Relaxed crystal structures

Ta3Te2 (R32), relaxed in r2SCAN:
{"group": "R32", "cell": {"a": 7.098, "c": 8.397}, "sites": [["Ta", "9d", 0.2236, 0, 0], ["Te", "6c", 0, 0, 0.2839]]}

In3Te2 (R-3m), relaxed in r2SCAN:
{"group": "R-3m", "cell": {"a": 4.22, "c": 36.316}, "sites": [["In", "3a", 0, 0, 0], ["In", "6c", 0, 0, 0.0768], ["Te", "6c", 0, 0, 0.2169]]}
